Relaxed surfaces of AgPt5F28 (P-1)

Miller indices refer to the conventional cell with roughly a = 7.4 Å, b = 7.9 Å, c = 11.4 Å, alpha = 67.1°, beta = 66.5°, gamma = 82.2°. A slab's termination, or an adsorbate's site, needn't be the most stable one. Unless it was free, the lattice is the bulk crystal's, which may come from another functional.

A (11-1) slab (3 Ag, 84 F and 15 Pt atoms, net moment 21 μB), relaxed in r2SCAN with the first 45 atoms held:
102
Lattice="9.9707 0 0 -5.0384 14.9368 0 0 0 27.5087" pbc="T T F"
F -0.625 7.007 11.527
F -1.561 14.645 11.52
F 4.334 7.084 11.579
Pt 0.138 11.269 11.575
F 3.312 14.704 11.62
Ag 0.12 2.499 11.919
F 1.861 5.231 12.218
F 6.734 5.291 12.319
Pt 5.034 8.667 12.264
F -4.173 12.928 12.311
F 0.839 12.852 12.259
F -1.42 11.505 12.571
F -0.768 4.321 12.672
F 4.15 4.036 12.774
F 3.531 11.661 12.774
F 0.885 10.294 12.968
F 5.917 10.337 13.023
F 7.111 2.801 13.136
F 1.809 2.817 13.276
F 3.532 8.898 13.342
F 5.853 7.703 13.686
F 9.381 1.283 13.822
Pt 2.632 4.493 13.754
Pt 7.617 4.493 13.754
Pt 5.098 11.961 13.754
F 1.731 0.088 14.167
F 3.454 6.169 14.233
F -1.848 6.185 14.373
F -0.66 13.629 14.541
F 4.279 13.586 14.486
F 1.113 4.95 14.735
F -3.306 12.262 14.735
F 6.031 4.665 14.837
F 1.645 12.418 14.938
Pt 0.229 0.319 15.245
F 8.5 3.695 15.19
F 4.398 10.994 15.197
F 3.402 3.755 15.291
F -0.614 11.071 15.25
Ag 5.143 6.486 15.59
F 0.929 1.902 15.929
F -3.087 9.218 15.888
Pt 0.087 12.654 15.934
F 5.888 1.979 15.982
F 1.786 9.278 15.989
F -0.604 5.756 7.123
F 1.708 4.566 7.597
F -0.556 3.209 7.761
F 7.458 1.09 8.223
Pt 0.109 4.771 8.528
F 0.777 9.017 8.691
F 1.424 1.432 8.812
F 3.9 0.568 8.941
F -1.47 7.711 9.106
F 4.481 14.606 9.169
F 0.952 6.427 9.355
F 2.038 13.693 9.437
F -1.444 4.959 9.543
F -3.047 13.81 9.52
Pt 7.985 0.419 9.882
F 0.873 3.82 9.983
Pt 2.408 0.587 10.131
Pt 0.083 8.008 10.108
F -0.65 12.278 10.125
F 8.757 2.134 10.292
Ag 0.205 14.212 10.394
F 1.651 11.075 10.493
F 6.324 1.122 10.618
F 2.92 2.24 10.845
F -0.764 9.611 10.857
F 4.284 9.639 10.869
F 1.641 8.312 11.103
F 6.594 8.431 11.269
F 0.908 0.608 11.358
F 8.639 0.557 16.236
F 4.235 8.287 16.343
F 3.612 0.731 16.441
F -0.807 8.014 16.399
F -4.059 14.286 16.638
F 0.964 14.331 16.669
F 2.058 6.814 16.847
F 6.847 6.782 16.932
F -1.448 12.911 16.959
F 0.862 11.727 17.349
Pt 5.184 1.01 17.422
Pt -2.296 8.47 17.408
Pt 2.637 8.492 17.434
F 4.418 5.28 17.499
F 6.74 4.07 17.82
F -1.493 10.086 17.875
F 3.251 10.152 18.009
F 4.363 2.627 18.168
F 6.756 1.296 18.395
F 6.16 8.898 18.392
F 1.106 8.719 18.473
F 3.521 7.676 18.847
F 4.483 0.035 18.854
Pt 5.25 4.309 18.913
F -1.541 7.683 18.913
F 5.965 5.889 19.589
F 3.708 4.549 19.923
F 6.022 3.338 20.294

A (010) slab (3 Ag, 84 F and 15 Pt atoms, net moment 21 μB), relaxed in r2SCAN with the first 50 atoms held:
102
Lattice="7.3891 0 0 -2.1428 21.0663 0 0 0 28.0959" pbc="T T F"
F 1.241 17.723 11.564
F -0.072 4.61 11.686
F 2.482 14.946 11.713
F 6.286 7.143 11.842
Pt 5.439 3.863 11.93
F 4.843 9.759 11.922
Pt 0.611 6.414 12.033
Pt -0.46 16.948 12.033
Ag 3.235 16.948 12.033
F 3.769 3.07 12.144
Pt 3.173 8.966 12.136
F 2.326 5.686 12.224
F 1.295 8.219 12.38
F 3.987 18.949 12.353
F 5.228 16.173 12.502
F 4.8 0.193 12.574
F 6.182 2.672 13.215
F 5.079 5.061 13.311
F -0.758 18.323 13.255
F 3.846 7.811 13.425
F 0.429 15.966 13.354
F 7.247 0.086 13.548
F 2.736 10.199 13.465
F 1.504 13.044 13.706
Pt 3.54 20.155 13.789
F 0.33 6.199 13.872
F 1.976 19.157 14.03
F -0.901 9.044 14.113
F 1.405 3.278 14.224
F 5.377 11.432 14.153
F 2.593 0.92 14.322
F 4.145 14.183 14.267
F 3.041 16.571 14.362
F 4.423 19.05 15.004
F 3.995 3.071 15.076
F 5.236 0.295 15.225
F 0.54 11.024 15.198
Pt 6.051 10.277 15.442
F -0.492 13.558 15.354
F 5.454 16.173 15.434
Pt 2.294 2.296 15.545
Ag 5.989 2.296 15.545
Pt 1.223 12.829 15.545
Pt 3.784 15.38 15.648
F 4.38 9.484 15.656
F 2.937 12.1 15.736
F 6.742 4.297 15.865
F 1.906 14.634 15.892
F 0.593 1.521 16.013
F 5.411 6.608 16.085
F -0.992 11.086 6.763
F -0.307 8.631 7.487
F 1.209 10.633 8.22
Pt -0.647 10.226 8.382
F 3.737 13.408 8.395
F 4.844 9.819 8.522
F 1.863 15.266 9.085
Ag 3.411 11.267 9.218
F -1.04 11.826 9.281
F -0.329 9.399 10.023
F 1.924 12.716 10.038
Pt 3.105 14.227 10.02
F 4.283 15.695 9.995
F 0.895 6.632 10.196
F 5.875 2.631 10.603
F 4.758 5.019 10.644
F 3.554 7.777 10.749
F -1.356 17.927 10.712
F 2.423 10.117 10.805
F -0.186 15.559 10.818
F 4.325 13.122 10.94
F -0.611 9.139 16.722
F 1.998 3.673 16.766
F 5.656 11.508 16.784
F 3.184 1.315 16.866
F 4.463 14.222 16.929
F 0.507 6.45 16.986
F 3.351 16.613 16.978
F 2.138 19.515 17.224
Pt 6.307 5.534 17.302
F 0.942 12.609 17.379
F 4.728 4.581 17.599
F -0.257 15.445 17.707
F -1.392 17.814 17.669
F 4.769 20.632 17.806
F 5.808 1.958 17.884
F -0.203 4.421 18.496
F 5.908 6.74 18.664
F 1.146 17.487 18.691
F 0.132 20.029 18.857
F 0.829 1.567 18.967
Pt -0.709 16.715 19.002
Pt 1.838 19.284 19.059
Pt 6.549 0.771 19.179
F 5.027 15.907 19.237
F 3.546 18.542 19.255
F 4.668 0.015 19.431
F 0.04 15.639 20.318
F -1.126 17.986 20.3
F 6.106 2.009 20.495
F 5.084 20.688 20.47
F 1.539 19.05 20.889

A (110) slab (3 Ag, 84 F and 15 Pt atoms, net moment 21 μB), relaxed in r2SCAN with the first 66 atoms held:
102
Lattice="9.9707 0 0 -0.0905 11.5485 0 0 0 31.1197" pbc="T T F"
F 1.642 5.201 11.838
F 4.334 3.908 11.947
F 9.345 3.852 11.873
F 1.861 1.948 11.964
F 9.227 6.535 12.022
F 4.15 0.638 12.111
F 9.202 0.941 12.105
F 6.734 1.973 12.078
F 6.593 5.284 12.079
F 4.288 6.558 12.088
F 7.02 10.901 12.062
F 1.64 8.001 12.177
F 9.291 9.243 12.23
F 1.718 10.872 12.2
Pt 5.034 5.191 13.099
Pt 2.632 0.76 13.186
Pt 7.617 0.76 13.186
Pt 0.138 7.877 13.273
F 5.853 3.825 14.142
F 3.454 2.197 14.172
F 3.532 5.068 14.195
F 6.031 0.579 14.267
F 1.113 0.882 14.261
F 8.123 2.167 14.31
F 0.885 6.51 14.284
F 5.917 6.533 14.35
F 8.551 7.784 14.293
F 8.409 11.096 14.294
F 0.839 9.161 14.425
F 3.312 11.12 14.408
F 3.531 7.868 14.535
F 5.798 9.217 14.499
Ag 5.143 2.067 15.56
Pt 5.098 7.841 15.56
F 4.398 6.466 16.621
F 6.665 7.815 16.585
F 6.884 4.562 16.711
F 9.357 6.521 16.695
F 2.163 1.966 16.81
F 1.786 4.586 16.826
F 1.645 7.898 16.827
F 4.279 9.149 16.77
F 9.311 9.172 16.836
F 6.832 1.937 16.947
F 9.173 3.252 16.859
F 4.255 3.555 16.852
F 6.663 10.614 16.924
F 4.433 0.309 16.978
Pt 0.087 7.805 17.847
Pt 2.669 3.374 17.934
Pt 7.654 3.374 17.934
Pt 5.161 10.491 18.02
F 8.477 4.811 18.92
F 0.905 6.439 18.889
F 8.555 7.681 18.943
F 3.552 2.161 19.041
F 1.083 3.193 19.015
F 6.136 3.495 19.008
F 5.908 9.124 19.031
F 3.603 10.398 19.04
F 3.175 4.781 19.057
F 0.969 9.147 19.097
F 5.952 0.226 19.172
F 0.94 0.282 19.246
F 8.425 2.185 19.156
F 8.554 10.481 19.282
F 9.151 1.036 7.459
F 1.483 2.365 7.483
F 9.182 3.724 7.469
Pt 9.903 2.378 8.519
F 0.715 0.954 9.572
F 8.406 2.32 9.633
F 0.856 3.843 9.635
F 0.765 6.589 9.74
F 8.474 5.234 9.792
Pt 0.073 5.211 10.812
Ag 9.876 10.827 10.804
Ag 0.205 4.684 20.305
Pt 0.151 10.456 20.307
F 1.718 10.429 21.329
F 2.062 7.219 21.42
F 6.825 7.223 21.441
F 9.419 9.082 21.367
F 9.389 0.217 21.515
F 9.296 6.208 21.547
F 7.149 4.622 21.554
F 4.266 5.792 21.55
F 1.795 1.695 21.658
F 9.446 2.946 21.735
F 1.896 4.565 21.684
Pt 2.781 6.001 22.643
Pt 7.677 6.068 22.614
Pt 0.302 1.57 22.764
F 6.131 5.95 23.649
F 3.644 7.368 23.57
F 8.564 4.894 23.745
F 1.266 6.19 23.699
F 8.236 7.502 23.66
F 1.069 0.206 23.764
F 8.726 1.473 23.793
F 3.471 4.765 23.846
F 1.012 2.85 23.915

A (011) slab (2 Ag, 56 F and 10 Pt atoms, net moment 14 μB), relaxed in r2SCAN with the first 37 atoms held:
68
Lattice="7.3384 0 0 -3.5586 10.7634 0 0 0 30.7422" pbc="T T F"
F -0.569 5.374 11.607
F 1.214 10.644 11.741
F -0.396 8.568 12.008
Pt 1.231 5.028 12.302
Pt -0.548 10.41 12.302
F 2.859 1.488 12.595
F -2.31 10.175 12.862
F 3.032 4.682 12.997
F 0.563 3.53 13.205
F 0.829 6.113 13.774
F 6.1 1.042 14.121
F 0.047 10.24 14.127
F 5.402 5.109 14.169
F 4.088 2.906 14.76
Pt 3.724 4.768 14.909
F -1.376 7.785 14.903
F 1.353 1.341 14.974
F 3.388 6.592 14.995
F 3.739 9.855 15.45
F 2.046 4.341 15.598
Ag 3.318 0.903 15.762
Pt 6.988 0.903 15.762
F 1.032 8.229 15.926
F -0.661 2.715 16.074
F -0.31 5.978 16.529
F 5.283 0.466 16.55
F 4.454 4.785 16.621
Pt -0.646 7.802 16.615
F -1.01 9.665 16.764
F 0.536 0.765 17.404
F 3.031 2.331 17.398
F -2.323 7.461 17.355
F 2.249 6.457 17.751
F 2.515 9.04 18.319
F 0.046 7.888 18.528
F 5.388 2.395 18.662
F 3.778 0.319 18.929
F 1.736 8.979 7.234
F -2.915 8.933 8.006
F 5.298 4.115 8.178
F 2.757 6.89 8.513
Pt 2.691 8.73 8.807
F 0.352 4.903 8.905
F -1.663 6.523 9.118
F 2.66 10.561 9.154
Ag -1.302 8.52 9.682
F 0.967 8.528 9.673
Pt -1.288 4.727 9.774
F -0.96 2.995 10.324
F 3.731 8.484 10.385
F -1.136 10.51 10.448
F 4.374 4.751 10.593
F 1.667 3.905 10.869
F 1.89 6.514 11.369
Pt 3.636 2.159 19.23
Pt 1.846 7.54 19.224
F 3.476 3.999 19.472
F 1.877 1.92 19.76
F 3.644 7.174 19.918
F 1.183 6.043 20.126
F 1.442 8.631 20.689
F 4.2 1.998 20.999
F -1.303 7.541 21.056
F 4.621 5.425 21.748
Pt 4.354 7.262 21.822
F 4.078 9.098 21.834
F 2.667 6.971 22.558
F -2.238 7.326 23.518
